Relaxed structures from a DFT study of interstitial C at the coincidence interface of tetragonal MoSi2(110) with Ta-terminated WC-type TaN(0001)

They can include metastable forms and reference structures, such as a clean host or a free molecule. Learned potentials proposed many of the starting structures, and made any amorphous part.

A periodic cell (Mo24N27Si48Ta36), relaxed in r2SCAN with the first 30 atoms held:
135
Lattice="9.0347 0 0 4.4959 7.8367 0 -0.1181 0.2051 24.6637" pbc="T T T"
Si 6.396 1.415 0.064
Si 6.456 6.654 0.063
N 3.025 5.264 20.648
N 9.002 5.301 20.585
N 1.533 2.676 20.651
N 4.552 2.669 20.668
N 7.564 2.652 20.658
N 6.036 5.262 20.691
N 4.522 7.891 20.704
N 7.547 7.896 20.689
N 10.575 7.888 20.663
Ta 10.449 4.485 22.004
Ta 9.118 1.787 22.111
Ta 3.07 1.867 22.112
Ta 4.491 4.326 22.139
Ta 7.537 4.374 22.051
Ta 9.072 7.039 22.062
Ta 12.073 6.965 22.113
Ta 6.097 1.79 22.206
Ta 6.049 6.993 22.217
Si 8.618 5.545 24.273
Si 1.763 1.58 24.407
Si 4.114 2.877 24.397
Si 8.509 3.006 24.384
Si 4.082 5.661 24.409
Si 10.723 6.897 24.375
Mo 4.014 0.326 24.519
Mo 8.524 0.362 24.508
Mo 10.94 4.186 24.495
Mo 6.291 4.3 24.497
Si 9.832 3.404 2.029
Si 0.77 0.791 2.073
Si 5.267 0.771 2.141
Mo 3.04 2.085 2.087
Mo 7.564 2.111 2.09
Si 5.294 3.411 2.073
Si 3.031 4.698 2.052
Si 7.552 4.707 2.064
Mo 5.272 6.013 2.103
Mo 9.811 6.003 2.06
Si 7.564 7.33 2.143
Si 12.055 7.321 2.077
Mo 8.687 0.14 4.348
Si 1.922 1.458 4.341
Si 4.146 2.743 4.342
Mo 6.421 4.056 4.344
Mo 10.937 4.057 4.343
Si 8.692 5.362 4.334
Si 10.917 6.654 4.331
Mo 4.173 0.132 4.362
Si 6.445 1.455 4.36
Si 8.679 2.747 4.357
Si 4.163 5.365 4.363
Si 6.394 6.658 4.363
Si 0.779 0.789 6.606
Si 5.281 0.786 6.632
Mo 3.039 2.096 6.619
Mo 7.555 2.093 6.614
Si 5.298 3.406 6.6
Si 9.828 3.407 6.622
Si 3.015 4.695 6.621
Si 7.53 4.698 6.6
Mo 5.286 6.016 6.618
Mo 9.798 6.019 6.6
Si 7.549 7.336 6.629
Si 12.076 7.331 6.603
Si 8.695 5.379 8.82
Si 10.897 6.65 8.822
Mo 8.707 0.138 8.873
Mo 4.167 0.151 8.901
Si 6.426 1.442 8.885
Si 1.922 1.462 8.934
Si 8.677 2.739 8.89
Si 4.157 2.756 8.91
Mo 6.413 4.046 8.859
Mo 10.929 4.064 8.875
Si 4.166 5.359 8.89
Si 6.414 6.673 8.899
Si 7.557 4.753 10.9
Si 12.019 7.308 10.898
Mo 7.549 2.046 11.116
Mo 3.033 2.241 11.131
Mo 5.314 5.986 11.129
Mo 9.77 5.988 11.107
Si 0.801 0.717 11.244
Si 5.396 3.392 11.218
Si 9.736 3.412 11.22
Si 2.997 4.806 11.23
Si 5.277 0.701 11.252
Si 7.553 7.386 11.357
Ta 7.531 4.432 13.409
Ta 12.077 7.064 13.421
Ta 6.01 1.833 13.514
Ta 9.082 1.849 13.515
Ta 4.442 4.409 13.488
Ta 10.637 4.399 13.515
Ta 3.049 1.657 13.621
Ta 6 7.025 13.576
Ta 9.075 7.031 13.565
N 7.55 2.661 14.922
N 6.024 5.282 14.937
N 9.06 5.282 14.938
N 1.54 2.663 14.975
N 4.526 2.67 14.978
N 3.035 5.285 14.958
N 7.534 7.836 15.042
N 4.52 7.906 14.968
N 10.559 7.912 14.963
Ta 7.545 4.405 16.347
Ta 3.036 1.786 16.412
Ta 6.047 1.799 16.382
Ta 9.06 1.799 16.38
Ta 4.536 4.406 16.373
Ta 10.557 4.407 16.364
Ta 6.03 7.011 16.409
Ta 9.048 7.012 16.394
Ta 12.059 7.027 16.364
N 1.526 2.663 17.813
N 4.548 2.665 17.827
N 7.549 2.664 17.805
N 3.031 5.284 17.8
N 6.037 5.276 17.814
N 9.043 5.273 17.791
N 4.523 7.887 17.821
N 7.53 7.885 17.836
N 10.559 7.895 17.813
Ta 9.064 1.793 19.247
Ta 7.539 4.407 19.218
Ta 10.552 4.41 19.214
Ta 9.041 7.025 19.233
Ta 12.061 7.016 19.245
Ta 3.037 1.793 19.262
Ta 6.056 1.792 19.262
Ta 4.535 4.408 19.253
Ta 6.032 7.018 19.28

A slab (CMo24N27Si48Ta36), relaxed in r2SCAN with the first 30 atoms held:
136
Lattice="9.0347 0 0 4.4959 7.8367 0 0 0 35.28" pbc="T T F"
N 6.079 0.051 13.647
N 7.564 2.652 13.641
N 10.568 2.676 13.634
N 3.025 5.264 13.631
N 9.002 5.301 13.569
N 3.051 0.059 13.673
N 9.061 0.054 13.688
N 4.552 2.669 13.652
N 6.036 5.262 13.674
Ta 7.537 4.374 15.035
Ta 10.449 4.485 14.988
Ta 9.072 7.039 15.046
Ta 9.118 1.787 15.095
Ta 3.07 1.867 15.096
Ta 4.491 4.326 15.123
Ta 12.073 6.965 15.097
Ta 6.097 1.79 15.19
Ta 6.049 6.993 15.201
Si 8.618 5.545 17.257
Si 1.763 1.58 17.391
Si 4.114 2.877 17.381
Si 8.509 3.006 17.367
Si 4.082 5.661 17.393
Si 10.723 6.897 17.359
Mo 4.014 0.326 17.503
Mo 8.524 0.362 17.492
Mo 10.94 4.186 17.479
Mo 6.291 4.3 17.481
Si 6.278 1.62 17.712
Si 6.337 6.859 17.71
C 7.552 0.923 5.449
Ta 3.037 1.796 6.509
Ta 6.008 1.822 6.462
Ta 9.103 1.82 6.46
Ta 4.535 4.407 6.51
Ta 10.56 4.407 6.503
Ta 7.546 4.492 6.529
Ta 6.106 6.979 6.536
Ta 8.974 6.98 6.53
Ta 12.06 6.973 6.461
N 6.044 0.049 7.949
N 7.551 2.677 7.948
N 0.042 0.046 7.952
N 3.04 0.047 7.986
N 1.557 2.68 7.964
N 4.511 2.683 7.97
N 3.03 5.245 7.965
N 6.042 5.283 7.985
N 9.044 5.283 7.978
Ta 6.048 1.794 9.35
Ta 9.059 1.793 9.346
Ta 12.058 7.02 9.347
Ta 3.037 1.792 9.37
Ta 4.537 4.408 9.37
Ta 7.545 4.4 9.367
Ta 10.556 4.408 9.357
Ta 6.027 7.023 9.382
Ta 9.051 7.025 9.368
N 0.03 0.053 10.8
N 3.034 0.055 10.812
N 6.06 0.062 10.793
N 1.528 2.661 10.79
N 4.546 2.662 10.805
N 7.548 2.655 10.791
N 3.031 5.28 10.79
N 6.033 5.284 10.812
N 9.047 5.28 10.788
Ta 3.037 1.793 12.24
Ta 6.056 1.791 12.244
Ta 9.065 1.792 12.227
Ta 4.535 4.407 12.242
Ta 7.538 4.409 12.212
Ta 10.551 4.409 12.201
Ta 9.04 7.026 12.216
Ta 12.061 7.016 12.228
Ta 6.033 7.02 12.263
Si 0.653 0.995 19.723
Mo 2.923 2.288 19.727
Mo 7.447 2.316 19.733
Si 5.176 3.615 19.724
Si 9.713 3.608 19.679
Si 2.914 4.904 19.703
Si 7.435 4.913 19.716
Mo 5.153 6.217 19.746
Mo 9.692 6.207 19.703
Si 11.935 7.524 19.728
Si 5.151 0.976 19.791
Si 7.444 7.532 19.792
Mo 4.055 0.335 22.002
Mo 8.567 0.342 21.989
Si 1.8 1.658 21.99
Si 6.325 1.657 22.009
Si 4.032 2.948 21.992
Si 8.562 2.951 22.006
Mo 6.304 4.26 21.987
Mo 10.819 4.26 21.98
Si 4.043 5.567 22.012
Si 8.573 5.565 21.993
Si 6.278 6.862 22.012
Si 10.8 6.856 21.988
Mo 2.919 2.299 24.247
Mo 9.684 6.218 24.249
Si 0.655 0.989 24.262
Si 5.174 0.989 24.27
Mo 7.437 2.3 24.251
Si 5.183 3.611 24.262
Si 9.702 3.611 24.262
Si 2.9 4.905 24.263
Si 7.421 4.906 24.262
Mo 5.165 6.217 24.253
Si 7.429 7.527 24.271
Si 11.947 7.528 24.262
Mo 4.053 0.34 26.501
Mo 8.571 0.34 26.499
Si 1.808 1.656 26.545
Si 6.326 1.656 26.547
Si 4.029 2.942 26.545
Si 8.548 2.943 26.546
Mo 6.302 4.258 26.499
Mo 10.819 4.258 26.499
Si 4.055 5.574 26.545
Si 8.574 5.574 26.545
Si 6.277 6.86 26.547
Si 10.795 6.86 26.545
Mo 2.919 2.299 28.694
Mo 7.436 2.299 28.695
Mo 5.166 6.217 28.695
Mo 9.684 6.217 28.694
Si 0.635 0.976 28.779
Si 5.153 0.977 28.781
Si 5.203 3.622 28.779
Si 9.72 3.622 28.781
Si 2.883 4.895 28.781
Si 7.4 4.895 28.78
Si 7.451 7.54 28.782
Si 11.968 7.54 28.78

A slab (CMo24N27Si48Ta36), relaxed in r2SCAN with the first 30 atoms held:
136
Lattice="9.0347 0 0 4.4959 7.8367 0 0 0 35.28" pbc="T T F"
N 6.079 0.051 13.647
N 7.564 2.652 13.641
N 10.568 2.676 13.634
N 3.025 5.264 13.631
N 9.002 5.301 13.569
N 3.051 0.059 13.673
N 9.061 0.054 13.688
N 4.552 2.669 13.652
N 6.036 5.262 13.674
Ta 7.537 4.374 15.035
Ta 10.449 4.485 14.988
Ta 9.072 7.039 15.046
Ta 9.118 1.787 15.095
Ta 3.07 1.867 15.096
Ta 4.491 4.326 15.123
Ta 12.073 6.965 15.097
Ta 6.097 1.79 15.19
Ta 6.049 6.993 15.201
Si 8.618 5.545 17.257
Si 1.763 1.58 17.391
Si 4.114 2.877 17.381
Si 8.509 3.006 17.367
Si 4.082 5.661 17.393
Si 10.723 6.897 17.359
Mo 4.014 0.326 17.503
Mo 8.524 0.362 17.492
Mo 10.94 4.186 17.479
Mo 6.291 4.3 17.481
Si 6.278 1.62 17.712
Si 6.337 6.859 17.71
C 0.033 0.055 5.311
Ta 9.06 1.779 6.439
Ta 6.02 7.029 6.442
Ta 12.071 7.028 6.44
Ta 3.052 1.804 6.525
Ta 6.033 1.805 6.524
Ta 4.537 4.389 6.524
Ta 7.533 4.4 6.51
Ta 10.575 4.399 6.508
Ta 9.046 7.038 6.51
N 0.031 0.053 7.999
N 3.055 0.062 7.978
N 6.038 0.063 7.976
N 1.544 2.674 7.974
N 4.541 2.666 7.97
N 7.536 2.675 7.975
N 3.028 5.261 7.974
N 6.038 5.262 7.977
N 9.049 5.279 7.963
Ta 3.035 1.794 9.367
Ta 6.051 1.793 9.369
Ta 9.059 1.795 9.354
Ta 4.535 4.41 9.367
Ta 7.545 4.407 9.355
Ta 10.559 4.407 9.351
Ta 6.033 7.019 9.362
Ta 9.044 7.022 9.357
Ta 12.057 7.02 9.354
N 0.034 0.051 10.806
N 3.031 0.052 10.808
N 6.059 0.058 10.804
N 1.526 2.66 10.797
N 4.545 2.663 10.814
N 7.551 2.657 10.802
N 3.031 5.282 10.797
N 6.034 5.287 10.807
N 9.046 5.281 10.787
Ta 3.036 1.792 12.238
Ta 6.056 1.791 12.248
Ta 9.066 1.792 12.228
Ta 4.535 4.408 12.24
Ta 7.539 4.409 12.208
Ta 10.55 4.409 12.199
Ta 9.039 7.026 12.212
Ta 12.061 7.015 12.229
Ta 6.033 7.02 12.256
Si 0.651 0.994 19.723
Mo 2.92 2.287 19.728
Mo 7.445 2.315 19.733
Si 5.174 3.613 19.723
Si 9.71 3.607 19.678
Si 2.911 4.903 19.703
Si 7.433 4.911 19.716
Mo 5.151 6.216 19.747
Mo 9.689 6.206 19.702
Si 11.933 7.522 19.727
Si 5.149 0.975 19.79
Si 7.442 7.532 19.792
Mo 4.052 0.334 22.002
Mo 8.563 0.341 21.989
Si 1.796 1.656 21.99
Si 6.321 1.657 22.009
Si 4.028 2.948 21.991
Si 8.558 2.95 22.006
Mo 6.301 4.259 21.987
Mo 10.815 4.259 21.98
Si 4.038 5.566 22.012
Si 8.569 5.564 21.992
Si 6.274 6.862 22.012
Si 10.796 6.856 21.988
Mo 2.914 2.297 24.247
Mo 9.679 6.215 24.248
Si 0.65 0.987 24.262
Si 5.17 0.986 24.27
Mo 7.432 2.299 24.251
Si 5.177 3.609 24.261
Si 9.698 3.609 24.261
Si 2.895 4.902 24.262
Si 7.415 4.905 24.263
Mo 5.16 6.215 24.253
Si 7.424 7.525 24.27
Si 11.942 7.527 24.261
Mo 4.046 0.338 26.5
Mo 8.564 0.338 26.499
Si 1.801 1.654 26.544
Si 6.319 1.654 26.546
Si 4.022 2.94 26.545
Si 8.54 2.941 26.546
Mo 6.294 4.256 26.499
Mo 10.812 4.256 26.499
Si 4.048 5.572 26.546
Si 8.566 5.572 26.544
Si 6.27 6.858 26.548
Si 10.787 6.859 26.545
Mo 2.911 2.297 28.694
Mo 7.428 2.297 28.694
Mo 5.158 6.215 28.695
Mo 9.676 6.215 28.694
Si 0.627 0.974 28.779
Si 5.145 0.975 28.781
Si 5.195 3.619 28.779
Si 9.713 3.62 28.78
Si 2.875 4.892 28.78
Si 7.393 4.892 28.779
Si 7.443 7.538 28.782
Si 11.96 7.538 28.779

A slab (CMo24N27Si48Ta36), relaxed in r2SCAN with the first 30 atoms held:
136
Lattice="9.0347 0 0 4.4959 7.8367 0 0 0 35.28" pbc="T T F"
N 6.079 0.051 13.647
N 7.564 2.652 13.641
N 10.568 2.676 13.634
N 3.025 5.264 13.631
N 9.002 5.301 13.569
N 3.051 0.059 13.673
N 9.061 0.054 13.688
N 4.552 2.669 13.652
N 6.036 5.262 13.674
Ta 7.537 4.374 15.035
Ta 10.449 4.485 14.988
Ta 9.072 7.039 15.046
Ta 9.118 1.787 15.095
Ta 3.07 1.867 15.096
Ta 4.491 4.326 15.123
Ta 12.073 6.965 15.097
Ta 6.097 1.79 15.19
Ta 6.049 6.993 15.201
Si 8.618 5.545 17.257
Si 1.763 1.58 17.391
Si 4.114 2.877 17.381
Si 8.509 3.006 17.367
Si 4.082 5.661 17.393
Si 10.723 6.897 17.359
Mo 4.014 0.326 17.503
Mo 8.524 0.362 17.492
Mo 10.94 4.186 17.479
Mo 6.291 4.3 17.481
Si 6.278 1.62 17.712
Si 6.337 6.859 17.71
Ta 3.038 1.795 6.507
Ta 6.049 1.796 6.507
Ta 9.061 1.794 6.506
Ta 4.537 4.408 6.507
Ta 7.546 4.407 6.503
Ta 10.56 4.407 6.5
Ta 6.034 7.02 6.509
Ta 9.046 7.021 6.503
Ta 12.059 7.02 6.506
N 0.031 0.053 7.975
N 3.039 0.054 7.974
N 6.055 0.055 7.971
N 1.529 2.663 7.97
N 4.541 2.665 7.975
N 7.552 2.664 7.971
N 3.03 5.279 7.97
N 6.037 5.28 7.973
N 9.05 5.279 7.965
Ta 10.559 4.407 9.349
Ta 3.037 1.794 9.363
Ta 6.049 1.794 9.364
Ta 9.06 1.793 9.361
Ta 4.535 4.407 9.363
Ta 7.545 4.407 9.353
Ta 6.033 7.02 9.369
Ta 9.045 7.021 9.354
Ta 12.058 7.02 9.361
N 0.035 0.051 10.81
N 3.035 0.054 10.807
N 6.056 0.059 10.803
N 1.53 2.661 10.796
N 4.545 2.662 10.811
N 7.548 2.659 10.801
N 3.031 5.278 10.796
N 6.034 5.284 10.806
N 9.046 5.28 10.782
Ta 3.037 1.793 12.238
Ta 6.055 1.791 12.248
Ta 9.066 1.792 12.231
Ta 4.535 4.407 12.24
Ta 7.538 4.409 12.208
Ta 10.551 4.409 12.199
Ta 9.039 7.026 12.212
Ta 12.061 7.015 12.232
Ta 6.034 7.02 12.259
Si 0.652 0.995 19.724
Mo 2.922 2.289 19.724
Mo 7.447 2.316 19.731
Si 5.176 3.615 19.724
Si 9.712 3.608 19.681
Si 2.914 4.904 19.703
Si 7.435 4.913 19.717
Mo 5.153 6.217 19.745
Mo 9.692 6.207 19.7
Si 11.934 7.523 19.729
Si 5.151 0.976 19.791
Si 7.443 7.532 19.793
Mo 4.054 0.335 21.999
Mo 8.566 0.342 21.988
Si 1.8 1.658 21.99
Si 6.324 1.657 22.008
Si 4.032 2.95 21.991
Si 8.562 2.951 22.005
Mo 6.305 4.26 21.984
Mo 10.819 4.26 21.98
Si 4.044 5.568 22.015
Si 8.572 5.566 21.995
Si 6.279 6.862 22.014
Si 10.798 6.857 21.991
Mo 2.919 2.301 24.243
Mo 7.437 2.299 24.247
Mo 9.679 6.218 24.249
Si 0.656 0.986 24.259
Si 5.17 0.986 24.271
Si 5.187 3.614 24.263
Si 9.701 3.615 24.259
Si 2.901 4.909 24.265
Si 7.42 4.906 24.266
Mo 5.17 6.217 24.253
Si 7.429 7.528 24.276
Si 11.946 7.525 24.265
Mo 8.57 0.33 26.491
Mo 4.047 0.35 26.506
Si 6.316 1.643 26.527
Si 1.801 1.664 26.529
Si 8.554 2.936 26.53
Si 4.039 2.957 26.526
Mo 6.307 4.249 26.505
Mo 10.819 4.269 26.492
Si 4.059 5.57 26.555
Si 8.565 5.569 26.558
Si 6.285 6.866 26.56
Si 10.789 6.865 26.555
Mo 7.429 2.22 28.665
Mo 2.925 2.38 28.665
Mo 5.242 6.242 28.719
Mo 9.606 6.194 28.718
Si 0.626 1.014 28.773
Si 5.154 1.03 28.798
Si 5.2 3.57 28.796
Si 9.728 3.585 28.774
Si 2.873 4.971 28.764
Si 11.977 7.465 28.764
Si 7.432 4.633 28.858
Si 7.418 7.803 28.86
C 7.423 6.218 29.662

A slab (CMo24N27Si48Ta36), relaxed in r2SCAN with the first 30 atoms held:
136
Lattice="9.0347 0 0 4.4959 7.8367 0 0 0 35.28" pbc="T T F"
N 6.079 0.051 13.647
N 7.564 2.652 13.641
N 10.568 2.676 13.634
N 3.025 5.264 13.631
N 9.002 5.301 13.569
N 3.051 0.059 13.673
N 9.061 0.054 13.688
N 4.552 2.669 13.652
N 6.036 5.262 13.674
Ta 7.537 4.374 15.035
Ta 10.449 4.485 14.988
Ta 9.072 7.039 15.046
Ta 9.118 1.787 15.095
Ta 3.07 1.867 15.096
Ta 4.491 4.326 15.123
Ta 12.073 6.965 15.097
Ta 6.097 1.79 15.19
Ta 6.049 6.993 15.201
Si 8.618 5.545 17.257
Si 1.763 1.58 17.391
Si 4.114 2.877 17.381
Si 8.509 3.006 17.367
Si 4.082 5.661 17.393
Si 10.723 6.897 17.359
Mo 4.014 0.326 17.503
Mo 8.524 0.362 17.492
Mo 10.94 4.186 17.479
Mo 6.291 4.3 17.481
Si 6.278 1.62 17.712
Si 6.337 6.859 17.71
N 6.039 5.28 5.33
Ta 4.573 4.43 6.443
Ta 7.502 4.432 6.436
Ta 6.032 6.971 6.443
Ta 3.06 1.784 6.515
Ta 6.05 1.762 6.534
Ta 9.042 1.782 6.514
Ta 10.562 4.433 6.508
Ta 9.075 7.039 6.528
Ta 12.03 7.039 6.533
N 3.053 0.073 7.975
N 6.055 0.055 7.983
N 9.052 0.071 7.976
N 4.531 2.645 7.977
N 7.561 2.643 7.973
N 1.53 2.663 7.97
C 6.037 5.28 7.962
N 9.073 5.281 7.966
N 12.041 5.281 7.972
Ta 4.533 4.405 9.348
Ta 7.549 4.404 9.337
Ta 3.036 1.795 9.364
Ta 6.049 1.798 9.371
Ta 9.061 1.794 9.362
Ta 10.559 4.406 9.351
Ta 6.033 7.023 9.353
Ta 9.042 7.019 9.361
Ta 12.061 7.018 9.368
N 0.032 0.049 10.817
N 3.037 0.052 10.813
N 6.056 0.059 10.808
N 1.53 2.661 10.803
N 4.548 2.661 10.818
N 7.546 2.657 10.808
N 3.031 5.281 10.803
N 6.033 5.284 10.815
N 9.046 5.283 10.788
Ta 3.037 1.792 12.237
Ta 6.055 1.791 12.247
Ta 9.066 1.792 12.23
Ta 4.537 4.408 12.235
Ta 7.537 4.41 12.204
Ta 10.551 4.41 12.198
Ta 9.039 7.026 12.212
Ta 12.061 7.015 12.232
Ta 6.034 7.018 12.254
Si 0.654 0.994 19.722
Mo 2.924 2.287 19.728
Mo 7.448 2.315 19.733
Si 5.178 3.613 19.724
Si 9.714 3.607 19.679
Si 2.915 4.902 19.702
Si 7.437 4.911 19.716
Mo 5.154 6.216 19.747
Mo 9.693 6.206 19.703
Si 11.937 7.523 19.728
Si 5.152 0.975 19.79
Si 7.446 7.531 19.792
Mo 4.059 0.334 22.002
Mo 8.571 0.341 21.989
Si 1.804 1.656 21.99
Si 6.329 1.657 22.009
Si 4.036 2.948 21.991
Si 8.566 2.95 22.005
Mo 6.308 4.259 21.987
Mo 10.823 4.259 21.98
Si 4.046 5.566 22.013
Si 8.577 5.564 21.993
Si 6.282 6.861 22.012
Si 10.804 6.855 21.987
Mo 2.926 2.297 24.247
Mo 9.69 6.216 24.249
Si 0.661 0.988 24.262
Si 5.181 0.987 24.27
Mo 7.444 2.299 24.251
Si 5.189 3.61 24.262
Si 9.709 3.609 24.262
Si 2.906 4.903 24.262
Si 7.427 4.905 24.262
Mo 5.171 6.216 24.253
Si 7.435 7.526 24.271
Si 11.953 7.527 24.262
Mo 4.06 0.339 26.5
Mo 8.578 0.339 26.499
Si 1.815 1.655 26.544
Si 6.333 1.655 26.546
Si 4.036 2.941 26.545
Si 8.555 2.942 26.545
Mo 6.308 4.257 26.499
Mo 10.826 4.257 26.499
Si 4.062 5.573 26.546
Si 8.58 5.572 26.544
Si 6.284 6.859 26.548
Si 10.801 6.859 26.544
Mo 2.926 2.298 28.694
Mo 7.444 2.298 28.694
Mo 5.174 6.216 28.695
Mo 9.692 6.216 28.694
Si 0.643 0.975 28.779
Si 5.16 0.975 28.781
Si 5.21 3.62 28.779
Si 9.728 3.621 28.78
Si 2.89 4.893 28.78
Si 7.408 4.893 28.779
Si 7.458 7.539 28.782
Si 11.975 7.539 28.779

A slab (Mo24N27Si48Ta36), relaxed in r2SCAN with the first 30 atoms held:
135
Lattice="9.0347 0 0 4.4959 7.8367 0 0 0 35.28" pbc="T T F"
N 6.079 0.051 13.647
N 7.564 2.652 13.641
N 10.568 2.676 13.634
N 3.025 5.264 13.631
N 9.002 5.301 13.569
N 3.051 0.059 13.673
N 9.061 0.054 13.688
N 4.552 2.669 13.652
N 6.036 5.262 13.674
Ta 7.537 4.374 15.035
Ta 10.449 4.485 14.988
Ta 9.072 7.039 15.046
Ta 9.118 1.787 15.095
Ta 3.07 1.867 15.096
Ta 4.491 4.326 15.123
Ta 12.073 6.965 15.097
Ta 6.097 1.79 15.19
Ta 6.049 6.993 15.201
Si 8.618 5.545 17.257
Si 1.763 1.58 17.391
Si 4.114 2.877 17.381
Si 8.509 3.006 17.367
Si 4.082 5.661 17.393
Si 10.723 6.897 17.359
Mo 4.014 0.326 17.503
Mo 8.524 0.362 17.492
Mo 10.94 4.186 17.479
Mo 6.291 4.3 17.481
Si 6.278 1.62 17.712
Si 6.337 6.859 17.71
Ta 3.038 1.795 6.507
Ta 6.049 1.796 6.507
Ta 9.061 1.794 6.506
Ta 4.537 4.408 6.508
Ta 7.546 4.408 6.503
Ta 10.56 4.407 6.5
Ta 6.034 7.02 6.509
Ta 9.045 7.021 6.503
Ta 12.059 7.02 6.506
N 0.031 0.053 7.975
N 3.039 0.054 7.974
N 6.055 0.055 7.971
N 1.529 2.664 7.97
N 4.541 2.666 7.975
N 7.552 2.664 7.971
N 3.03 5.279 7.97
N 6.037 5.28 7.973
N 9.05 5.279 7.965
Ta 10.559 4.407 9.349
Ta 3.037 1.795 9.363
Ta 6.049 1.794 9.364
Ta 9.06 1.793 9.361
Ta 4.536 4.407 9.363
Ta 7.545 4.407 9.353
Ta 6.033 7.02 9.369
Ta 9.045 7.021 9.354
Ta 12.058 7.02 9.361
N 0.035 0.051 10.81
N 3.035 0.054 10.807
N 6.056 0.059 10.802
N 1.53 2.661 10.796
N 4.545 2.662 10.811
N 7.548 2.659 10.801
N 3.031 5.279 10.796
N 6.034 5.284 10.806
N 9.046 5.28 10.782
Ta 3.037 1.793 12.238
Ta 6.056 1.791 12.248
Ta 9.066 1.792 12.231
Ta 4.535 4.407 12.24
Ta 7.538 4.409 12.208
Ta 10.551 4.409 12.199
Ta 9.04 7.026 12.212
Ta 12.061 7.015 12.232
Ta 6.034 7.02 12.259
Si 0.652 0.995 19.723
Mo 2.921 2.288 19.727
Mo 7.446 2.316 19.733
Si 5.175 3.615 19.724
Si 9.711 3.608 19.679
Si 2.913 4.904 19.702
Si 7.434 4.913 19.716
Mo 5.152 6.217 19.746
Mo 9.691 6.207 19.703
Si 11.934 7.524 19.728
Si 5.15 0.976 19.791
Si 7.443 7.533 19.792
Mo 4.054 0.335 22.002
Mo 8.566 0.342 21.989
Si 1.799 1.658 21.99
Si 6.324 1.658 22.009
Si 4.031 2.949 21.992
Si 8.561 2.952 22.006
Mo 6.303 4.261 21.987
Mo 10.818 4.26 21.98
Si 4.042 5.567 22.012
Si 8.572 5.565 21.993
Si 6.277 6.862 22.012
Si 10.799 6.857 21.988
Mo 2.918 2.299 24.247
Mo 9.683 6.218 24.249
Si 0.654 0.989 24.262
Si 5.173 0.989 24.27
Mo 7.436 2.301 24.251
Si 5.181 3.611 24.262
Si 9.701 3.612 24.262
Si 2.899 4.905 24.262
Si 7.419 4.907 24.262
Mo 5.164 6.217 24.253
Si 7.428 7.527 24.271
Si 11.946 7.529 24.261
Mo 4.051 0.34 26.5
Mo 8.569 0.34 26.499
Si 1.806 1.656 26.544
Si 6.324 1.656 26.546
Si 4.027 2.943 26.544
Si 8.546 2.943 26.545
Mo 6.299 4.258 26.499
Mo 10.817 4.258 26.499
Si 4.053 5.574 26.545
Si 8.571 5.574 26.544
Si 6.275 6.861 26.547
Si 10.793 6.86 26.545
Mo 2.916 2.299 28.694
Mo 7.434 2.299 28.694
Mo 5.163 6.217 28.695
Mo 9.681 6.217 28.694
Si 0.632 0.976 28.779
Si 5.15 0.977 28.781
Si 5.2 3.622 28.779
Si 9.717 3.622 28.78
Si 2.88 4.895 28.78
Si 7.398 4.895 28.779
Si 7.448 7.54 28.782
Si 11.965 7.54 28.779
